Relaxed surfaces of HfZr2As3 (I4/mmm)

Miller indices refer to the conventional cell with roughly a = 3.9 Å, c = 16.3 Å. A slab's termination, or an adsorbate's site, needn't be the most stable one. Unless it was free, the lattice is the bulk crystal's, which may come from another functional.

A (001) slab (6 As, 2 Hf and 4 Zr atoms), relaxed in r2SCAN with the first 6 atoms held:
12
Lattice="3.8428 0 0 0 3.8428 0 0 0 28.6906" pbc="T T F"
As 0 0 6.099
Zr 1.921 1.921 6.542
Zr 0 0 8.945
As 1.921 1.921 9.122
As 0 0 11.759
Hf 1.921 1.921 11.759
As 1.921 1.921 14.46
Zr 0 0 14.558
As 0 0 17.197
Zr 1.921 1.921 17.207
Hf 0 0 19.714
As 1.921 1.921 20.125

A (001) slab with H added as an adsorbate (24 As, 1 H, 8 Hf and 16 Zr atoms), relaxed in r2SCAN with the first 24 atoms held:
49
Lattice="7.6857 0 0 0 7.6857 0 0 0 28.6906" pbc="T T F"
As 0 0 6.099
As 3.843 0 6.099
As 0 3.843 6.099
As 3.843 3.843 6.099
Zr 1.921 1.921 6.542
Zr 5.764 1.921 6.542
Zr 1.921 5.764 6.542
Zr 5.764 5.764 6.542
Zr 0 0 8.945
Zr 3.843 0 8.945
Zr 0 3.843 8.945
Zr 3.843 3.843 8.945
As 1.921 1.921 9.122
As 5.764 1.921 9.122
As 1.921 5.764 9.122
As 5.764 5.764 9.122
As 0 0 11.759
As 3.843 0 11.759
Hf 1.921 1.921 11.759
Hf 5.764 1.921 11.759
As 0 3.843 11.759
As 3.843 3.843 11.759
Hf 1.921 5.764 11.759
Hf 5.764 5.764 11.759
As 1.921 1.921 14.46
As 5.766 1.923 14.46
Zr 3.846 3.846 14.535
As 1.923 5.766 14.46
As 5.764 5.764 14.459
Zr 3.846 0 14.561
Zr 0 3.846 14.561
Zr 7.682 7.682 14.578
As 3.845 0.003 17.206
Zr 1.886 1.886 17.208
Zr 5.8 1.89 17.207
As 0.003 3.845 17.206
As 3.841 3.841 17.182
Zr 1.89 5.8 17.207
Zr 5.796 5.796 17.206
As 7.684 7.684 17.244
Hf 3.842 3.842 19.701
Hf 7.682 3.839 19.734
Hf 3.839 7.682 19.734
Hf 7.685 7.685 19.937
As 1.938 1.938 20.099
As 5.744 1.938 20.099
As 1.938 5.744 20.099
As 5.744 5.744 20.099
H 7.684 7.684 21.78

A (001) slab with H added as an adsorbate (24 As, 1 H, 8 Hf and 16 Zr atoms), relaxed in r2SCAN with the first 24 atoms held:
49
Lattice="7.6857 0 0 0 7.6857 0 0 0 28.6906" pbc="T T F"
As 1.921 1.921 6.076
As 5.764 1.921 6.076
As 1.921 5.764 6.076
As 5.764 5.764 6.076
Hf 0 0 6.478
Hf 3.843 0 6.478
Hf 0 3.843 6.478
Hf 3.843 3.843 6.478
As 0 0 8.991
As 3.843 0 8.991
Zr 1.921 1.921 9.003
Zr 5.764 1.921 9.003
As 0 3.843 8.991
As 3.843 3.843 8.991
Zr 1.921 5.764 9.003
Zr 5.764 5.764 9.003
Zr 0 0 11.618
Zr 3.843 0 11.618
Zr 0 3.843 11.618
Zr 3.843 3.843 11.618
As 1.921 1.921 11.759
As 5.764 1.921 11.759
As 1.921 5.764 11.759
As 5.764 5.764 11.759
As 0 0 14.424
As 3.842 0 14.424
As 0 3.842 14.424
As 3.842 3.842 14.424
Hf 1.921 1.921 14.492
Hf 5.764 1.921 14.486
Hf 1.921 5.764 14.486
Hf 5.764 5.764 14.474
As 1.921 1.921 17.138
As 5.764 1.921 17.108
As 1.921 5.764 17.108
As 5.764 5.764 17.093
Zr 0.015 0.015 17.232
Zr 3.828 0.015 17.232
Zr 0.015 3.828 17.232
Zr 3.828 3.828 17.232
Zr 5.764 1.921 19.686
Zr 1.921 5.764 19.686
Zr 5.764 5.764 19.663
Zr 1.921 1.921 19.882
As 3.857 3.857 20.075
As 7.671 3.857 20.075
As 3.857 7.671 20.075
As 7.671 7.671 20.075
H 1.921 1.921 21.753
